Relaxed structures from a DFT study of CH3C(O)CCCH2 adsorbed on Ru/Si-terminated CsCl-type RuSi(110)

They can include metastable forms and reference structures, such as a clean host or a free molecule. Learned potentials proposed many of the starting structures, and made any amorphous part.

A slab (C5H5ORu32Si32), relaxed in rev-vdW-DF2 with the first 32 atoms held:
75
Lattice="10.1525 0 0 -3.3842 9.5719 0 0 0 25" pbc="T T F"
Ru 0.846 1.196 6
Si 3.384 1.196 6
Ru 5.922 1.196 6
Si 8.46 1.196 6
Si 0 3.59 6
Ru 2.538 3.59 6
Si 5.076 3.59 6
Ru 7.614 3.59 6
Ru -0.846 5.982 6
Si 1.692 5.982 6
Ru 4.23 5.982 6
Si 6.768 5.982 6
Si -1.692 8.375 6
Ru 0.846 8.375 6
Si 3.384 8.375 6
Ru 5.922 8.375 6
Si 0 0 8.072
Ru 2.538 0 8.072
Si 5.076 0 8.072
Ru 7.614 0 8.072
Ru -0.846 2.393 8.072
Si 1.692 2.393 8.072
Ru 4.23 2.393 8.072
Si 6.768 2.393 8.072
Si -1.692 4.786 8.072
Ru 0.846 4.786 8.072
Si 3.384 4.786 8.072
Ru 5.922 4.786 8.072
Ru -2.538 7.179 8.072
Si 0 7.179 8.072
Ru 2.538 7.179 8.072
Si 5.076 7.179 8.072
Ru 0.85 1.24 10.138
Ru 5.906 1.23 10.085
Ru 2.587 3.586 10.113
Ru 7.632 3.583 10.105
Ru -0.847 5.987 10.078
Ru 4.228 5.993 10.082
Ru 0.854 8.374 10.073
Ru 5.94 8.391 10.079
Si 3.403 1.186 10.211
Si 8.464 1.184 10.202
Si -0.031 3.599 10.204
Si 5.083 3.592 10.204
Si 1.692 5.987 10.162
Si 6.763 5.981 10.158
Si -1.689 8.374 10.207
Si 3.379 8.357 10.158
Si 1.649 2.524 12.132
Ru 0.856 4.825 12.105
Ru 5.906 4.829 12.115
Ru 7.586 7.128 12.124
Ru 2.515 7.151 12.129
Ru 4.177 9.525 12.087
Ru -0.787 9.551 12.146
Ru 4.282 2.319 12.219
Si 6.736 2.415 12.219
Ru 9.191 2.393 12.22
Si 1.685 9.501 12.241
Si -1.678 4.763 12.293
Si 3.406 4.79 12.253
Si -0.04 7.206 12.285
Si 5.031 7.18 12.313
Si 6.654 9.354 12.459
C 1.675 1.402 13.634
C 0.221 1.098 13.771
O 3.77 2.218 14.317
C 9.446 1.891 14.457
C 2.643 1.694 14.634
H 8.469 1.49 14.735
H -0.347 2.735 15.058
C 2.39 1.447 16.093
H 1.57 0.733 16.242
H 3.308 1.08 16.572
H 2.12 2.397 16.58

A slab (C5H5ORu32Si32), relaxed in rev-vdW-DF2 with the first 32 atoms held:
75
Lattice="10.1525 0 0 -3.3842 9.5719 0 0 0 25" pbc="T T F"
Ru 0.846 1.196 6
Si 3.384 1.196 6
Ru 5.922 1.196 6
Si 8.46 1.196 6
Si 0 3.59 6
Ru 2.538 3.59 6
Si 5.076 3.59 6
Ru 7.614 3.59 6
Ru -0.846 5.982 6
Si 1.692 5.982 6
Ru 4.23 5.982 6
Si 6.768 5.982 6
Si -1.692 8.375 6
Ru 0.846 8.375 6
Si 3.384 8.375 6
Ru 5.922 8.375 6
Si 0 0 8.072
Ru 2.538 0 8.072
Si 5.076 0 8.072
Ru 7.614 0 8.072
Ru -0.846 2.393 8.072
Si 1.692 2.393 8.072
Ru 4.23 2.393 8.072
Si 6.768 2.393 8.072
Si -1.692 4.786 8.072
Ru 0.846 4.786 8.072
Si 3.384 4.786 8.072
Ru 5.922 4.786 8.072
Ru -2.538 7.179 8.072
Si 0 7.179 8.072
Ru 2.538 7.179 8.072
Si 5.076 7.179 8.072
Ru 0.805 1.235 10.092
Ru 2.505 3.612 10.07
Ru 7.642 3.575 10.096
Ru -0.836 5.994 10.09
Ru 4.222 5.978 10.087
Ru 0.888 8.375 10.143
Ru 5.948 8.353 10.061
Si 3.347 1.219 10.155
Ru 5.934 1.196 10.186
Si 8.469 1.205 10.179
Si -0.004 3.602 10.205
Si 5.065 3.593 10.165
Si 1.686 5.971 10.183
Si 6.78 5.971 10.177
Si 3.395 8.34 10.213
Si -1.698 8.359 10.159
Ru 4.112 2.49 12.104
Ru 0.822 4.83 12.138
Ru 5.939 4.751 12.115
Ru -2.512 7.149 12.137
Ru 4.405 9.484 12.112
Ru -0.918 9.568 12.09
Si 1.639 2.398 12.24
Ru 9.285 2.362 12.209
Si 8.446 4.764 12.235
Ru 2.631 7.147 12.229
Si 5.137 7.115 12.21
Si 4.83 0.152 12.257
Si 6.656 2.379 12.344
Si 3.401 4.866 12.334
Si 0.035 7.224 12.267
Si -3.354 9.52 12.253
C 2.701 9.46 13.642
C 6.966 1.017 13.753
C 2.645 8.138 14.256
O 8.899 2.199 14.365
C 7.973 1.394 14.705
H 1.676 7.872 14.696
H 3.487 7.84 14.894
C 7.934 0.924 16.128
H 5.037 9.509 16.19
H 6.901 0.808 16.482
H 8.491 1.62 16.768

A slab (C5H5ORu32Si32), relaxed in rev-vdW-DF2 with the first 32 atoms held:
75
Lattice="10.1525 0 0 -3.3842 9.5719 0 0 0 25" pbc="T T F"
Ru 0.846 1.196 6
Si 3.384 1.196 6
Ru 5.922 1.196 6
Si 8.46 1.196 6
Si 0 3.59 6
Ru 2.538 3.59 6
Si 5.076 3.59 6
Ru 7.614 3.59 6
Ru -0.846 5.982 6
Si 1.692 5.982 6
Ru 4.23 5.982 6
Si 6.768 5.982 6
Si -1.692 8.375 6
Ru 0.846 8.375 6
Si 3.384 8.375 6
Ru 5.922 8.375 6
Si 0 0 8.072
Ru 2.538 0 8.072
Si 5.076 0 8.072
Ru 7.614 0 8.072
Ru -0.846 2.393 8.072
Si 1.692 2.393 8.072
Ru 4.23 2.393 8.072
Si 6.768 2.393 8.072
Si -1.692 4.786 8.072
Ru 0.846 4.786 8.072
Si 3.384 4.786 8.072
Ru 5.922 4.786 8.072
Ru -2.538 7.179 8.072
Si 0 7.179 8.072
Ru 2.538 7.179 8.072
Si 5.076 7.179 8.072
Ru 5.933 1.175 10.07
Si 8.438 1.193 10.149
Si 5.099 3.61 10.149
Ru 7.645 3.554 10.135
Ru -0.843 5.978 10.099
Ru 4.221 5.978 10.076
Ru 0.813 8.383 10.103
Ru 5.92 8.382 10.072
Ru 0.845 1.217 10.171
Si 3.435 1.175 10.188
Si 0 3.612 10.238
Ru 2.495 3.616 10.162
Si 1.712 6.019 10.179
Si 6.761 6 10.169
Si -1.674 8.381 10.199
Si 3.396 8.395 10.162
Ru 7.651 0.053 12.126
Si 1.975 2.308 12.15
Ru 4.365 2.434 12.093
Ru 5.895 4.803 12.115
Ru 2.595 7.239 12.102
Ru 7.581 7.205 12.117
Si 6.707 9.526 12.116
Si 8.345 4.848 12.192
Ru -0.763 9.524 12.227
Si 5.12 0.045 12.263
Ru -0.806 2.56 12.31
Si 3.352 4.816 12.277
Ru 0.758 4.933 12.253
Si 0.014 7.209 12.263
Si 5.076 7.173 12.3
Si 6.871 2.45 12.405
C 0.991 2.342 13.727
C 0.222 3.526 13.841
O 1.956 0.291 14.296
C 0.291 4.738 14.523
C 1.231 1.273 14.654
H -0.596 5.339 14.727
H 1.146 4.914 15.184
H 9.872 0.65 16.001
C 0.642 1.254 16.03
H 0.377 2.263 16.371
H 1.334 0.775 16.734

A slab (C5H5ORu32Si32), relaxed in rev-vdW-DF2 with the first 32 atoms held:
75
Lattice="10.1525 0 0 -3.3842 9.5719 0 0 0 25" pbc="T T F"
Ru 0.846 1.196 6
Si 3.384 1.196 6
Ru 5.922 1.196 6
Si 8.46 1.196 6
Si 0 3.59 6
Ru 2.538 3.59 6
Si 5.076 3.59 6
Ru 7.614 3.59 6
Ru -0.846 5.982 6
Si 1.692 5.982 6
Ru 4.23 5.982 6
Si 6.768 5.982 6
Si -1.692 8.375 6
Ru 0.846 8.375 6
Si 3.384 8.375 6
Ru 5.922 8.375 6
Si 0 0 8.072
Ru 2.538 0 8.072
Si 5.076 0 8.072
Ru 7.614 0 8.072
Ru -0.846 2.393 8.072
Si 1.692 2.393 8.072
Ru 4.23 2.393 8.072
Si 6.768 2.393 8.072
Si -1.692 4.786 8.072
Ru 0.846 4.786 8.072
Si 3.384 4.786 8.072
Ru 5.922 4.786 8.072
Ru -2.538 7.179 8.072
Si 0 7.179 8.072
Ru 2.538 7.179 8.072
Si 5.076 7.179 8.072
Ru 0.86 1.223 10.079
Ru 5.929 1.202 10.076
Ru 2.582 3.601 10.148
Ru 7.627 3.597 10.079
Ru -0.856 6.001 10.082
Ru 0.837 8.392 10.07
Ru 5.932 8.397 10.053
Si 3.357 1.149 10.161
Si 8.469 1.185 10.167
Si -0.004 3.577 10.165
Si 5.089 3.571 10.204
Si 1.663 5.987 10.165
Ru 4.256 5.972 10.184
Si 6.756 5.963 10.204
Si -1.713 8.369 10.167
Si 3.389 8.365 10.167
Ru -0.833 2.364 12.125
Ru 0.777 4.767 12.109
Ru 2.453 7.245 12.111
Ru 7.566 7.188 12.107
Ru -0.905 9.548 12.116
Ru 4.242 9.54 12.11
Ru 4.278 2.301 12.157
Si 6.823 2.323 12.23
Si 1.716 2.394 12.248
Ru 6.027 4.652 12.202
Si 5.051 0.019 12.268
Si 8.457 4.771 12.282
Si 3.188 4.926 12.29
Si -0.052 7.15 12.272
Si 6.728 9.543 12.288
Si 5.047 7.215 12.494
C 4.321 4.41 13.725
C 4.139 3.023 14.099
O 5.015 6.694 14.138
C 5.252 5.332 14.287
C 3.911 2.477 15.301
H 3.752 1.406 15.426
H 7.03 5.611 15.442
H 6.336 3.957 15.547
C 6.101 5.027 15.484
H 3.864 3.098 16.202
H 5.561 5.327 16.399

A slab (C5H5ORu32Si32), relaxed in rev-vdW-DF2 with the first 32 atoms held:
75
Lattice="10.1525 0 0 -3.3842 9.5719 0 0 0 25" pbc="T T F"
Ru 0.846 1.196 6
Si 3.384 1.196 6
Ru 5.922 1.196 6
Si 8.46 1.196 6
Si 0 3.59 6
Ru 2.538 3.59 6
Si 5.076 3.59 6
Ru 7.614 3.59 6
Ru -0.846 5.982 6
Si 1.692 5.982 6
Ru 4.23 5.982 6
Si 6.768 5.982 6
Si -1.692 8.375 6
Ru 0.846 8.375 6
Si 3.384 8.375 6
Ru 5.922 8.375 6
Si 0 0 8.072
Ru 2.538 0 8.072
Si 5.076 0 8.072
Ru 7.614 0 8.072
Ru -0.846 2.393 8.072
Si 1.692 2.393 8.072
Ru 4.23 2.393 8.072
Si 6.768 2.393 8.072
Si -1.692 4.786 8.072
Ru 0.846 4.786 8.072
Si 3.384 4.786 8.072
Ru 5.922 4.786 8.072
Ru -2.538 7.179 8.072
Si 0 7.179 8.072
Ru 2.538 7.179 8.072
Si 5.076 7.179 8.072
Ru 5.916 8.353 10.047
Ru 0.819 1.229 10.139
Ru 5.937 1.19 10.092
Ru 7.604 3.587 10.113
Ru -0.815 5.964 10.082
Ru 4.211 5.964 10.065
Ru 0.868 8.36 10.07
Si 3.41 1.194 10.17
Si 8.479 1.2 10.162
Si 0.003 3.607 10.222
Ru 2.487 3.603 10.162
Si 5.06 3.602 10.181
Si 1.737 6.022 10.167
Si 6.745 5.995 10.154
Si -1.702 8.383 10.156
Si 3.424 8.409 10.17
Ru 7.759 0.08 12.129
Ru 4.272 2.392 12.126
Ru 5.842 4.84 12.123
Ru -2.528 7.177 12.092
Ru 2.638 7.267 12.11
Ru -0.804 9.496 12.086
Ru 0.83 4.947 12.249
Si 8.301 4.863 12.165
Si 0.031 7.206 12.233
Si 5.14 0.041 12.266
Si 1.817 2.19 12.31
Si 6.788 2.447 12.315
Ru -0.882 2.676 12.287
Si 3.319 4.778 12.26
Si 5.154 7.273 12.307
Si 6.815 9.411 12.669
C 0.66 2.374 13.85
C 0.143 3.68 13.841
O 0.242 0.153 14.46
C 0.267 4.905 14.491
H -0.574 5.587 14.621
C 0.422 1.38 14.835
H 1.089 5.026 15.204
C 0.423 1.669 16.294
H 0.021 2.674 16.484
H 1.461 1.653 16.67
H -0.154 0.912 16.84
